Relaxed point defects in K2SrCu2Ge2Se6 (C2)

Each is one defect in a periodic cell, named by the atoms that it adds and removes. Nearby atoms may have rearranged, and its site needn't be the most stable one. Unless it was free, the lattice is the bulk crystal's, which may come from another functional.

Se in place of one Sr atom (Cu8Ge8K8Se25Sr3, charge +1, atomic moments summing to 0.7 μB), relaxed in r2SCAN+rVV10:
52
Lattice="-5.8333 -6.0211 8.637 -5.8333 6.0211 8.637 -8.0639 -6.0211 -8.5671" pbc="T T T"
Ge -8.138 -6.105 -7.355
K -9.229 -3.95 -4.252
Se -8.13 -6.056 -1.977
Se -11.492 -8.094 -1.919
Se -11.615 -4.201 -1.948
Se -7.969 -2.104 -1.877
Cu -6.866 -4.138 -1.358
Ge -10.401 -6.108 -1.232
Sr -10.408 -2.134 0.026
Sr -3.523 -2.131 0.063
Ge -10.494 -6.159 1.194
Ge -6.997 -0.076 1.261
Cu -7.042 -4.126 1.449
Cu -13.894 -4.076 1.46
Se -12.773 -10.04 1.723
Se -12.834 -6.174 1.795
Se -9.375 -8.101 1.978
Se -9.349 -4.251 2.036
Se -5.955 -2.085 1.985
Se -12.794 -2.021 2.029
Se -9.266 -0.039 2.022
Se -2.295 -0.017 2.019
K -11.613 -8.147 4.333
K -4.701 -3.95 4.349
K -11.653 -4.025 4.365
K -15.062 -2.127 4.373
K -8.148 -2.106 4.4
K -8.096 1.987 4.366
Se -10.482 -6.064 6.692
Se -17.454 -6.049 6.699
Se -13.946 -4.222 6.697
Se -10.396 1.757 6.695
Se -6.953 3.984 6.716
Se -10.374 -2.091 6.772
Se -6.916 -0.165 6.932
Se -6.97 -4.021 6.997
Cu -16.231 -4.072 7.236
Cu -5.85 1.931 7.267
Cu -9.309 -4.118 7.381
Ge -12.747 -6.115 7.46
Ge -9.253 -0.147 7.544
Se -5.845 -2.249 8.642
Sr -12.799 -2.094 8.68
Cu -16.264 -4.107 9.984
Ge -9.349 -0.087 9.969
Cu -9.34 -4.051 10.126
Se -11.63 -4.201 10.657
Se -8.244 -2.057 10.674
Se -11.624 -0.036 10.701
Se -8.135 1.829 10.672
K -10.53 -2.129 12.992
Ge -11.61 -0.091 16.08

Se in place of one Sr atom (Cu8Ge8K8Se25Sr3, charge -1, atomic moments summing to 0.8 μB), relaxed in r2SCAN+rVV10:
52
Lattice="-5.8333 -6.0211 8.637 -5.8333 6.0211 8.637 -8.0639 -6.0211 -8.5671" pbc="T T T"
Ge -7.97 -5.977 -7.33
K -9.124 -3.956 -4.253
Se -8.144 -6.035 -1.9
Se -11.545 -4.25 -1.899
Se -7.994 -2.041 -1.865
Se -11.583 -8.111 -1.793
Cu -6.909 -4.086 -1.322
Ge -10.416 -6.184 -1.138
Sr -3.401 -1.959 0.039
Sr -10.371 -2.155 0.099
Ge -10.478 -6.107 1.305
Ge -6.898 -0.065 1.286
Cu -6.909 -4.07 1.476
Cu -13.816 -4.046 1.509
Se -12.669 -10.05 1.896
Se -12.723 -6.072 2.005
Se -12.76 -1.981 2.036
Se -5.801 -2.04 2.014
Se -9.295 -8.043 2.089
Se -9.205 -4.215 2.055
Se -9.144 -0.023 2.066
Se -2.151 -0.024 2.084
K -11.638 -3.987 4.323
K -11.606 -8.07 4.359
K -4.551 -3.954 4.38
K -8.115 -2.169 4.401
K -8.071 2.001 4.4
K -15.051 -2.132 4.452
Se -7.171 -4.769 6.269
Se -10.664 -1.725 6.473
Se -17.357 -6.125 6.71
Se -10.519 -5.882 6.732
Se -7.031 -0.187 6.71
Se -13.977 -4.169 6.784
Se -10.428 1.983 6.772
Se -6.776 3.742 6.837
Cu -16.28 -4.078 7.318
Cu -5.756 1.675 7.304
Cu -9.797 -3.691 7.43
Ge -9.28 -0.011 7.41
Ge -12.764 -6.066 7.487
Se -7.622 -3.279 8.246
Sr -12.8 -2.03 8.724
Cu -9.151 -4.084 9.909
Ge -9.274 -0.045 9.872
Cu -16.195 -4.077 10.162
Se -11.463 -4.17 10.595
Se -8.092 1.896 10.58
Se -8.119 -1.927 10.723
Se -11.516 0.003 10.698
K -10.458 -2.173 12.997
Ge -11.533 -0.232 16.061

Se in place of one Cu atom (Cu7Ge8K8Se25Sr4, charge +3), relaxed in r2SCAN+rVV10:
52
Lattice="-5.8333 -6.0211 8.637 -5.8333 6.0211 8.637 -8.0639 -6.0211 -8.5671" pbc="T T T"
Ge -8.194 -6.048 -7.41
K -9.241 -3.979 -4.235
Se -8.135 -6.06 -1.957
Se -11.532 -8.077 -1.864
Se -11.572 -4.159 -1.857
Se -8.002 -2.068 -1.934
Cu -6.945 -4.107 -1.353
Ge -10.387 -6.116 -1.232
Sr -10.277 -2.029 0.027
Sr -3.624 -2.027 0.011
Se -13.892 -4.14 0.934
Ge -10.322 -6.078 1.188
Ge -6.973 -0.071 1.272
Cu -6.955 -4.092 1.385
Se -9.419 -8.083 2.022
Se -12.669 -6.064 2.004
Se -9.232 -4.189 2.018
Se -12.852 -2.096 1.98
Se -5.912 -2.06 2.032
Se -2.303 -0.056 2.038
Se -12.652 -10.38 2.12
Se -9.222 0.006 2.07
K -8.189 -2.145 4.346
K -11.569 -8.209 4.438
K -11.604 -3.992 4.409
K -4.718 -3.925 4.403
K -15.091 -2.129 4.447
K -8.119 2.031 4.355
Se -7.098 -4.296 6.623
Se -17.473 -6.065 6.716
Se -10.55 -6.028 6.66
Se -13.981 -4.192 6.746
Se -10.428 -2.079 6.729
Se -7.009 -0.155 6.675
Se -10.477 1.803 6.721
Se -6.957 3.888 6.798
Cu -5.827 1.827 7.157
Cu -16.274 -4.098 7.279
Cu -9.354 -4.093 7.3
Ge -9.294 -0.116 7.364
Ge -12.785 -6.102 7.465
Sr -5.842 -2.327 8.617
Sr -12.799 -2.092 8.705
Ge -9.323 -0.217 9.783
Cu -16.249 -4.092 10.001
Cu -9.313 -4.107 10.057
Se -11.597 -4.192 10.646
Se -8.188 -2.094 10.608
Se -8.095 1.768 10.593
Se -11.491 0.052 10.674
K -10.497 -2.126 12.958
Ge -11.658 -0.115 16

Se in place of one Cu atom (Cu7Ge8K8Se25Sr4, charge -1), relaxed in r2SCAN+rVV10:
52
Lattice="-5.8333 -6.0211 8.637 -5.8333 6.0211 8.637 -8.0639 -6.0211 -8.5671" pbc="T T T"
Ge -7.919 -5.96 -7.24
K -9.269 -3.956 -4.276
Se -8.136 -6.126 -2.131
Se -11.525 -8.119 -1.902
Se -11.693 -4.318 -1.857
Se -8.12 -2.141 -1.856
Cu -6.984 -4.174 -1.403
Ge -10.346 -6.167 -1.245
Sr -3.468 -1.901 -0.087
Sr -10.618 -2.143 0.092
Ge -10.132 -6.194 1.184
Ge -6.969 -0.064 1.217
Cu -6.833 -4.017 1.398
Se -14.247 -4.808 1.597
Se -12.75 -9.892 1.851
Se -9.137 -4.184 1.921
Se -5.784 -1.986 1.969
Se -9.222 -0.05 1.989
Se -2.171 -0.006 2
Se -12.246 -6.333 2.158
Se -12.434 -1.492 2.476
K -11.694 -4.008 4.204
K -15.078 -2.309 4.186
K -8.128 -2.156 4.292
K -8.102 2.098 4.338
K -11.532 -8.355 4.433
K -4.885 -4.046 4.406
Se -10.607 -6.048 6.541
Se -7.122 0.043 6.488
Se -14.019 -4.284 6.604
Se -10.408 -2.079 6.577
Se -17.483 -6.073 6.673
Se -7.046 -4.191 6.839
Se -10.504 1.834 6.765
Se -6.77 3.858 6.86
Cu -9.373 -4.125 7.212
Cu -16.28 -4.119 7.261
Ge -12.833 -6.163 7.408
Ge -9.311 -0.116 7.367
Cu -5.826 1.762 7.845
Sr -12.76 -2.197 8.491
Sr -5.908 -1.722 8.635
Ge -9.485 -0.13 9.815
Cu -9.25 -4.106 10.012
Cu -16.253 -4.085 10.086
Se -11.559 -4.188 10.537
Se -11.731 -0.126 10.548
Se -14.947 -2.166 10.579
Se -8.285 -2.021 10.618
Se -8.658 1.955 10.551
K -10.531 -2.187 12.982
Ge -11.623 -0.094 16.16

Se in place of one Cu atom (Cu7Ge8K8Se25Sr4, charge -3), loosely relaxed in r2SCAN+rVV10:
52
Lattice="-5.8333 -6.0211 8.637 -5.8333 6.0211 8.637 -8.0639 -6.0211 -8.5671" pbc="T T T"
K -9.005 -4.171 -4.38
Se -11.507 -8.12 -1.987
Se -11.605 -4.227 -1.999
Se -8.208 -6.164 -1.907
Se -8.213 -2.167 -1.826
Cu -7.049 -4.165 -1.356
Ge -10.467 -6.132 -1.174
Sr -2.964 -2.351 0.051
Sr -10.822 -2.09 0.317
Se -13.737 -2.881 0.977
Ge -6.916 -0.203 1.209
Ge -10.481 -6.188 1.287
Cu -6.942 -4.176 1.443
Ge -13.709 -0.393 1.475
Se -12.783 -10.04 1.585
Se -9.274 -8.146 1.926
Se -5.754 -2.178 1.882
Se -9.26 -4.237 1.967
Se -2.179 -0.154 2.036
Se -9.163 -0.063 2.026
Se -12.625 -6.185 2.179
Se -12.217 -0.927 3.313
K -11.638 -8.387 4.3
K -11.643 -4.012 4.269
K -15.003 -2.338 4.259
K -8.101 -2.083 4.34
K -8.124 2.065 4.284
K -4.902 -4.145 4.376
Se -6.995 4.292 6.21
Se -13.96 -4.353 6.639
Se -10.414 -2.077 6.649
Se -10.501 -6.233 6.69
Se -17.488 -6.072 6.705
Se -7.136 0.236 6.705
Se -7.086 -4.053 6.788
Se -10.564 1.848 6.814
Cu -9.424 -4.183 7.208
Cu -16.253 -4.126 7.246
Cu -5.897 2.377 7.289
Ge -12.778 -6.27 7.414
Ge -9.374 -0.085 7.486
Sr -5.857 -1.833 8.544
Sr -12.794 -2.292 8.575
Ge -9.479 -0.214 9.941
Cu -9.22 -4.258 10.042
Cu -16.285 -4.126 10.05
Se -8.237 -2.181 10.507
Se -11.533 -4.315 10.571
Se -11.764 -0.257 10.621
Se -8.354 1.529 10.906
K -10.333 -2.194 12.936
Ge -11.693 -0.005 16.134

Se in place of one Cu atom (Cu7Ge8K8Se25Sr4, charge -2, atomic moments summing to 0.7 μB), loosely relaxed in r2SCAN+rVV10:
52
Lattice="-5.8333 -6.0211 8.637 -5.8333 6.0211 8.637 -8.0639 -6.0211 -8.5671" pbc="T T T"
K -9.1 -4.085 -4.336
Se -11.512 -8.128 -1.954
Se -11.615 -4.255 -1.994
Se -8.194 -6.165 -1.947
Se -8.187 -2.154 -1.82
Cu -7.045 -4.169 -1.361
Ge -10.442 -6.15 -1.169
Sr -3.134 -2.296 0.095
Sr -10.754 -2.122 0.251
Se -13.697 -2.829 0.954
Ge -6.933 -0.18 1.226
Ge -10.464 -6.185 1.292
Cu -6.94 -4.168 1.446
Ge -13.777 -0.264 1.367
Se -12.768 -10.032 1.733
Se -9.259 -8.138 1.942
Se -5.78 -2.157 1.906
Se -9.25 -4.238 1.97
Se -9.178 -0.071 2.013
Se -2.191 -0.114 2.034
Se -12.624 -6.137 2.141
Se -12.249 -1.156 3.039
K -11.627 -8.288 4.341
K -11.603 -4.08 4.323
K -4.801 -4.101 4.332
K -15.04 -2.32 4.269
K -8.09 -2.095 4.327
K -8.152 2.052 4.307
Se -6.984 4.202 6.38
Se -10.404 -2.089 6.634
Se -10.496 -6.208 6.731
Se -17.478 -6.076 6.69
Se -13.962 -4.333 6.651
Se -7.049 -4.075 6.745
Se -7.129 0.16 6.694
Se -10.563 1.819 6.779
Cu -9.384 -4.168 7.221
Cu -16.253 -4.127 7.261
Cu -5.877 2.231 7.3
Ge -12.784 -6.245 7.434
Ge -9.373 -0.106 7.484
Sr -12.779 -2.261 8.582
Sr -5.857 -1.871 8.584
Ge -9.475 -0.211 9.937
Cu -9.28 -4.246 10.047
Cu -16.27 -4.117 10.077
Se -8.264 -2.189 10.507
Se -11.573 -4.297 10.605
Se -11.749 -0.224 10.642
Se -8.274 1.534 10.806
K -10.382 -2.193 12.939
Ge -11.665 0.01 16.086

Se in place of one Cu atom (Cu7Ge8K8Se25Sr4, charge -4, atomic moments summing to 0.7 μB), loosely relaxed in r2SCAN+rVV10:
52
Lattice="-5.8333 -6.0211 8.637 -5.8333 6.0211 8.637 -8.0639 -6.0211 -8.5671" pbc="T T T"
K -8.973 -4.17 -4.364
Se -11.498 -8.129 -1.985
Se -11.607 -4.239 -2.013
Se -8.205 -6.165 -1.887
Se -8.203 -2.167 -1.831
Cu -7.039 -4.166 -1.344
Ge -10.468 -6.134 -1.171
Sr -2.846 -2.298 0.039
Sr -10.894 -2.056 0.291
Se -13.723 -2.953 0.961
Ge -6.919 -0.214 1.199
Ge -10.491 -6.177 1.289
Cu -6.955 -4.18 1.456
Ge -13.546 -0.387 1.561
Se -12.723 -9.953 1.707
Se -9.285 -4.203 1.93
Se -5.758 -2.184 1.875
Se -9.234 -8.092 1.962
Se -9.178 -0.062 1.974
Se -2.118 -0.156 2.084
Se -12.634 -6.201 2.172
Se -12.169 -0.964 3.511
K -11.575 -8.346 4.342
K -11.644 -4.046 4.274
K -14.994 -2.353 4.252
K -8.207 -2.047 4.293
K -8.174 1.983 4.269
K -4.899 -4.143 4.366
Se -7.028 4.219 6.078
Se -13.978 -4.355 6.65
Se -7.126 -3.978 6.632
Se -10.49 -6.2 6.695
Se -17.55 -6.082 6.684
Se -10.466 -2.036 6.654
Se -7.146 0.203 6.7
Se -10.547 1.885 6.867
Cu -16.291 -4.164 7.248
Cu -9.427 -4.13 7.157
Cu -5.918 2.362 7.253
Ge -12.772 -6.267 7.407
Ge -9.382 -0.078 7.492
Sr -5.866 -1.9 8.524
Sr -12.802 -2.302 8.587
Ge -9.482 -0.221 9.939
Cu -9.205 -4.303 10.064
Cu -16.237 -4.081 10.063
Se -8.244 -2.201 10.491
Se -11.533 -4.331 10.572
Se -11.765 -0.259 10.622
Se -8.36 1.528 10.89
K -10.322 -2.199 12.928
Ge -11.816 -0.015 16.136

Se in place of one Ge atom (Cu8Ge7K8Se25Sr4, charge -2), loosely relaxed in r2SCAN+rVV10:
52
Lattice="-5.8333 -6.0211 8.637 -5.8333 6.0211 8.637 -8.0639 -6.0211 -8.5671" pbc="T T T"
Se -8.791 -6.695 -7.286
K -8.789 -4.229 -4.83
Se -8.197 -6.027 -2.054
Se -11.487 -8.055 -2.017
Se -8.119 -2.09 -1.999
Se -11.582 -4.153 -1.821
Cu -6.984 -4.082 -1.423
Ge -10.427 -6.105 -1.184
Sr -13.787 -8.25 0.02
Sr -3.34 -1.982 0.025
Sr -10.479 -1.854 0.066
Ge -10.362 -6.126 1.287
Ge -6.923 -0.156 1.281
Se -12.146 -10.264 1.441
Cu -6.988 -4.179 1.435
Cu -13.749 -4.353 1.521
Se -9.289 -4.101 1.896
Se -5.822 -2.182 1.9
Se -12.658 -2.371 1.99
Se -12.603 -6.305 2.093
Se -2.995 0.19 2.102
Se -8.974 -7.805 2.232
Se -9.099 -0.056 2.167
K -11.497 -8.348 4.277
K -4.645 -4.013 4.302
K -15.03 -2.173 4.309
K -8.081 -2.247 4.346
K -11.673 -4.109 4.382
K -8.128 1.931 4.422
Se -6.954 3.881 6.515
Se -10.653 -6.087 6.651
Se -17.666 -6.031 6.685
Se -7.128 -4.294 6.739
Se -10.418 -2.074 6.669
Se -7.032 -0.106 6.677
Se -10.497 1.837 6.755
Se -14.293 -4.282 6.911
Cu -5.837 1.891 7.229
Cu -9.425 -4.152 7.283
Ge -9.297 -0.101 7.427
Ge -12.901 -6.137 7.468
Cu -16.71 -4.086 7.88
Sr -12.849 -2.063 8.549
Ge -9.286 -0.035 9.861
Cu -9.559 -3.756 10.016
Cu -15.704 -3.836 10.214
Se -8.016 1.842 10.511
Se -11.82 -4.077 10.578
Se -8.148 -1.99 10.558
Se -11.544 -0.086 10.629
K -10.361 -2.243 12.953
Ge -11.803 -0.209 16.146

Se in place of one Ge atom (Cu8Ge7K8Se25Sr4, charge -4), loosely relaxed in r2SCAN+rVV10:
52
Lattice="-5.8333 -6.0211 8.637 -5.8333 6.0211 8.637 -8.0639 -6.0211 -8.5671" pbc="T T T"
K -9.068 -4.142 -4.519
Se -8.168 -6.092 -1.981
Se -11.595 -4.172 -2.017
Se -11.47 -8.085 -1.946
Se -8.146 -2.095 -1.88
Cu -7.011 -4.107 -1.397
Ge -10.441 -6.072 -1.255
Sr -3.125 -2.084 0.076
Sr -10.703 -1.87 0.147
Se -13.608 -2.34 0.766
Ge -10.422 -6.056 1.199
Cu -14.114 -4.562 1.286
Ge -6.967 -0.101 1.261
Cu -6.93 -4.08 1.414
Se -12.645 -10.232 1.706
Se -9.248 -4.096 1.849
Se -2.246 0.078 1.81
Se -5.796 -2.076 1.944
Se -9.236 -7.934 2.039
Se -9.198 0.067 2.029
Se -12.658 -6.191 2.066
Se -12.342 -1.822 2.818
K -15.157 -2.034 4.16
K -11.67 -8.365 4.269
K -8.215 -2.031 4.302
K -11.458 -4.29 4.392
K -4.826 -4.057 4.409
K -8.167 2.099 4.414
Se -6.949 4.12 6.486
Se -13.899 -4.246 6.629
Se -7.156 -4 6.569
Se -10.509 -1.983 6.65
Se -17.536 -5.953 6.715
Se -10.493 -6.158 6.755
Se -7.077 0.078 6.759
Se -10.523 1.9 6.809
Cu -16.197 -4.112 7.235
Cu -9.417 -4.053 7.229
Cu -5.877 2.134 7.283
Ge -12.772 -6.175 7.448
Ge -9.357 -0.061 7.463
Ge -5.922 -5.8 8.101
Sr -12.846 -2.17 8.603
Sr -5.851 -2.173 8.57
Ge -9.435 -0.159 9.905
Cu -16.2 -3.91 10.041
Cu -9.463 -4.146 10.12
Se -8.294 -2.123 10.528
Se -11.698 -0.111 10.627
Se -11.734 -4.145 10.659
Se -8.251 1.662 10.777
K -10.392 -2.033 13.03

Se in place of one Ge atom (Cu8Ge7K8Se25Sr4, charge +1, atomic moments summing to 0.8 μB), relaxed in r2SCAN+rVV10:
52
Lattice="-5.8333 -6.0211 8.637 -5.8333 6.0211 8.637 -8.0639 -6.0211 -8.5671" pbc="T T T"
Se -8.06 -6.117 -7.173
K -9.199 -4.003 -4.328
Se -8.16 -6.065 -1.978
Se -11.526 -8.071 -1.927
Se -11.582 -4.201 -1.934
Se -8.024 -2.066 -1.948
Cu -6.97 -4.102 -1.364
Ge -10.405 -6.113 -1.202
Sr -3.572 -2.185 -0.019
Sr -10.319 -2.143 0.038
Ge -10.414 -6.099 1.247
Ge -6.947 -0.088 1.249
Cu -13.956 -4.286 1.421
Cu -6.936 -4.077 1.431
Se -12.54 -10.034 1.866
Se -12.791 -2.338 1.852
Se -2.476 -0.022 1.917
Se -9.272 -8.032 2.022
Se -9.226 -4.213 2.035
Se -5.857 -2.05 2.019
Se -9.185 -0.032 2.042
Se -12.646 -6.117 2.095
K -15.075 -2.131 4.32
K -11.551 -8.17 4.386
K -11.597 -3.999 4.388
K -4.679 -4.021 4.363
K -8.128 -2.155 4.363
K -8.124 2.07 4.362
Se -7.063 -0.007 6.625
Se -10.525 1.76 6.648
Se -10.53 -6.083 6.665
Se -13.989 -4.21 6.711
Se -10.387 -2.094 6.716
Se -17.476 -6.055 6.842
Se -7.04 -4.222 6.818
Se -6.91 3.937 6.829
Cu -16.271 -4.065 7.3
Cu -9.351 -4.133 7.288
Cu -5.797 1.893 7.266
Ge -12.775 -6.112 7.44
Ge -9.307 -0.105 7.429
Sr -12.783 -2.097 8.636
Sr -5.861 -1.993 8.595
Ge -9.363 -0.098 9.87
Cu -16.105 -4.046 10.033
Cu -9.36 -4.049 10.024
Se -11.628 -4.178 10.64
Se -8.233 -2.049 10.605
Se -8.165 1.793 10.619
Se -11.604 -0.045 10.652
K -10.488 -2.113 13.002
Ge -11.662 -0.097 16.085

Se in place of one Ge atom (Cu8Ge7K8Se25Sr4, charge -1, atomic moments summing to 0.7 μB), relaxed in r2SCAN+rVV10:
52
Lattice="-5.8333 -6.0211 8.637 -5.8333 6.0211 8.637 -8.0639 -6.0211 -8.5671" pbc="T T T"
Se -8.565 -6.444 -7.254
K -8.952 -4.121 -4.631
Se -11.502 -8.064 -2.018
Se -8.178 -6.058 -2.025
Se -8.094 -2.096 -2.013
Se -11.555 -4.179 -1.876
Cu -6.983 -4.096 -1.415
Ge -10.419 -6.13 -1.189
Sr -13.817 -8.221 0.027
Sr -3.408 -2.039 -0.017
Sr -10.422 -1.926 0.027
Ge -10.381 -6.128 1.28
Ge -6.927 -0.186 1.271
Cu -7.013 -4.176 1.429
Se -12.108 -10.19 1.469
Cu -13.804 -4.336 1.488
Se -9.311 -4.117 1.926
Se -12.69 -2.369 1.912
Se -5.823 -2.191 1.913
Se -2.874 0.169 1.953
Se -12.625 -6.268 2.088
Se -8.991 -7.81 2.222
Se -9.103 -0.087 2.159
K -11.498 -8.331 4.272
K -4.652 -4.025 4.316
K -15.045 -2.153 4.293
K -11.697 -4.077 4.386
K -8.076 -2.249 4.355
K -8.116 1.941 4.416
Se -10.659 -6.087 6.636
Se -6.949 3.857 6.601
Se -17.665 -6.041 6.727
Se -7.132 -4.3 6.747
Se -10.406 -2.085 6.679
Se -7.029 -0.094 6.677
Se -10.502 1.809 6.72
Se -14.313 -4.291 6.934
Cu -9.431 -4.165 7.28
Cu -5.795 1.868 7.256
Ge -9.294 -0.107 7.426
Ge -12.901 -6.135 7.461
Cu -16.757 -4.077 7.893
Sr -12.821 -2.104 8.577
Ge -9.311 -0.036 9.859
Cu -9.542 -3.775 9.965
Cu -15.626 -3.872 10.175
Se -8.059 1.846 10.537
Se -11.766 -4.149 10.606
Se -8.169 -1.983 10.573
Se -11.563 -0.081 10.628
K -10.418 -2.219 12.952
Ge -11.805 -0.201 16.112

Se in place of one Ge atom (Cu8Ge7K8Se25Sr4, charge -3, atomic moments summing to 0.7 μB), loosely relaxed in r2SCAN+rVV10:
52
Lattice="-5.8333 -6.0211 8.637 -5.8333 6.0211 8.637 -8.0639 -6.0211 -8.5671" pbc="T T T"
K -9.113 -4.18 -4.55
Se -11.483 -8.062 -1.997
Se -8.176 -6.094 -1.997
Se -11.595 -4.161 -1.994
Se -8.163 -2.1 -1.888
Cu -7.023 -4.106 -1.407
Ge -10.44 -6.073 -1.254
Sr -3.248 -2.141 0.009
Sr -10.631 -1.915 0.196
Se -13.537 -2.28 0.867
Ge -10.419 -6.09 1.203
Cu -14.118 -4.53 1.288
Ge -6.942 -0.088 1.26
Cu -6.931 -4.077 1.423
Se -2.156 0.127 1.529
Se -12.711 -10.273 1.569
Se -9.243 -4.154 1.905
Se -9.284 -8.022 1.992
Se -5.793 -2.073 1.959
Se -12.655 -6.171 2.071
Se -9.155 0.05 2.081
Se -12.277 -1.721 2.875
K -15.15 -2.001 4.096
K -11.701 -8.393 4.242
K -11.519 -4.258 4.393
K -4.82 -4.102 4.427
K -8.155 -2.082 4.356
K -8.12 2.161 4.423
Se -13.949 -4.237 6.644
Se -6.939 4.174 6.573
Se -10.54 -6.174 6.704
Se -7.106 -4.074 6.71
Se -10.469 -2.029 6.66
Se -10.545 1.844 6.741
Se -17.596 -5.959 6.847
Se -7.074 0.128 6.768
Cu -16.252 -4.099 7.244
Cu -9.408 -4.113 7.223
Cu -5.864 2.194 7.318
Ge -12.807 -6.17 7.439
Ge -9.354 -0.077 7.46
Ge -5.942 -5.797 8.224
Sr -12.833 -2.165 8.6
Sr -5.84 -2.078 8.554
Ge -9.442 -0.146 9.905
Cu -9.421 -4.096 10.024
Cu -16.239 -4.012 9.999
Se -8.271 -2.083 10.55
Se -11.701 -0.11 10.633
Se -11.67 -4.147 10.651
Se -8.261 1.696 10.748
K -10.399 -2.021 13.054

One interstitial K atom (Cu20Ge20K21Se60Sr10, charge +1), relaxed in r2SCAN+rVV10:
131
Lattice="-4.5896 12.0422 -8.5846 -4.5896 -12.0422 -8.5846 -12.782 6.0211 8.672" pbc="T T T"
Ge -9.179 -0.091 -15.949
K -6.882 -3.954 -12.875
K -10.363 -2.142 -12.862
K -10.367 2.034 -12.862
K -6.889 3.848 -12.872
Se -5.803 -6.052 -10.563
Se -9.284 -0.043 -10.555
Se -5.812 5.955 -10.554
Se -9.254 -4.209 -10.532
Se -5.682 -2.076 -10.498
Se -12.726 1.817 -10.505
Se -5.778 1.824 -10.514
Se -16.096 3.948 -10.478
Se -9.161 3.944 -10.511
Se -12.751 5.976 -10.537
Se -9.249 7.841 -10.543
Cu -15.02 1.911 -9.915
Cu -8.079 1.913 -9.946
Cu -11.543 7.929 -9.929
Ge -8.054 -6.111 -9.79
Ge -11.531 -0.092 -9.77
Ge -14.998 5.928 -9.753
Ge -8.069 5.923 -9.788
Sr -8.09 -2.102 -8.572
Sr -11.544 3.917 -8.551
Sr -4.589 3.936 -8.579
Sr -8.069 9.928 -8.586
Sr -18.461 3.918 -8.515
Ge -8.074 -6.128 -7.354
Ge -4.642 -0.09 -7.364
Ge -8.088 5.943 -7.351
Ge -11.546 -0.091 -7.329
Ge -15.015 5.93 -7.312
Cu -11.489 -4.097 -7.162
Cu -4.599 -4.13 -7.194
Cu -8.07 1.932 -7.164
Cu -4.591 7.943 -7.191
Cu -14.999 1.925 -7.131
Cu -18.469 7.948 -7.117
Cu -11.537 7.949 -7.148
Se -6.961 -8.097 -6.636
Se -10.315 -6.077 -6.571
Se -6.894 -4.207 -6.626
Se -10.434 -2.058 -6.593
Se -6.87 -0.037 -6.569
Se -10.363 1.825 -6.587
Se -20.866 3.949 -6.581
Se -13.916 3.957 -6.584
Se -6.98 3.967 -6.637
Se -10.331 5.985 -6.57
Se -20.774 7.848 -6.564
Se -13.831 7.846 -6.571
Se -6.886 7.852 -6.622
Se -17.393 9.98 -6.552
Se -10.441 9.979 -6.62
Se -6.844 11.997 -6.626
Se -13.794 -0.044 -6.547
Se -17.295 1.822 -6.548
Se -17.265 5.982 -6.533
K -9.234 -8.17 -4.254
K -2.292 -4.13 -4.288
K -9.268 -4.005 -4.258
K -5.891 -2.212 -4.285
K -5.875 2.108 -4.264
K -9.278 3.892 -4.261
K -9.244 8.063 -4.254
K -12.693 -2.128 -4.231
K -12.723 2.039 -4.238
K -16.186 3.882 -4.213
K -16.184 8.058 -4.215
K -12.721 9.894 -4.237
K -12.688 14.067 -4.243
Se -1.051 -2.09 -1.962
Se -4.709 -0.042 -1.996
Se -1.155 1.829 -1.99
Se -15.087 -6.059 -1.933
Se -11.602 -4.201 -1.906
Se -14.98 -2.061 -1.855
Se -8.06 -2.087 -1.891
Se -11.635 -0.045 -1.93
Se -15.076 1.829 -1.867
Se -8.158 1.822 -1.912
Se -11.525 3.95 -1.87
Se -4.549 3.944 -1.94
Se -15.116 5.975 -1.874
Se -8.175 5.973 -1.947
Se -11.614 7.842 -1.885
Se -14.988 9.963 -1.852
Se -8.04 9.97 -1.908
Se -11.635 11.993 -1.934
Se -15.067 13.855 -1.876
Cu -3.464 1.91 -1.398
Cu -6.959 7.934 -1.364
Cu -13.891 -4.095 -1.316
Cu -17.37 1.917 -1.295
Cu -10.448 1.915 -1.319
Cu -13.906 7.932 -1.296
Cu -17.363 13.919 -1.302
Ge -6.978 -0.097 -1.194
Ge -10.421 5.93 -1.163
Ge -13.875 -0.083 -1.145
Ge -17.369 5.929 -1.133
Ge -13.875 11.94 -1.146
Sr -6.931 3.925 0.02
Sr -17.37 -2.085 0.081
Sr -10.44 -2.109 0.063
Sr -13.891 3.91 0.089
Sr -10.417 9.951 0.053
Ge -6.951 -0.088 1.248
Ge -13.896 -0.092 1.292
Ge -10.389 5.934 1.279
Ge -13.896 11.96 1.289
Cu -3.464 1.919 1.404
Cu -10.415 1.923 1.452
Cu -13.908 7.952 1.487
Se -9.201 -0.043 2.023
Se -12.712 1.824 2.049
Se -5.757 1.823 1.974
Se -9.306 3.948 1.984
Se -9.199 7.848 1.995
Se -12.807 9.975 2.021
Se -16.154 -0.057 2.055
Se -16.314 3.937 2.053
Se -12.661 5.99 2.074
Se -16.216 7.855 2.08
Se -16.15 12.015 2.058
K -11.491 8.128 4.345
K -11.486 3.818 4.37
K -15.074 5.864 4.379
K -15.073 10.025 4.374
Ge -12.725 5.929 7.451
